Relaxed structures: bilayer Nb2CuSe4

The layers stand free in vacuum.

One layer alone (1 Cu, 2 Nb and 4 Se atoms), relaxed in r2SCAN+rVV10:
7
Lattice="3.5112 0 0 -1.7556 3.0408 0 0 0 37.8" pbc="T T F"
Se 0 0 20.473
Nb 1.756 1.014 22.089
Se 0 0 23.733
Cu 0 0 26.034
Se 1.756 1.014 27.323
Nb 0 0 29.005
Se 1.756 1.014 30.633
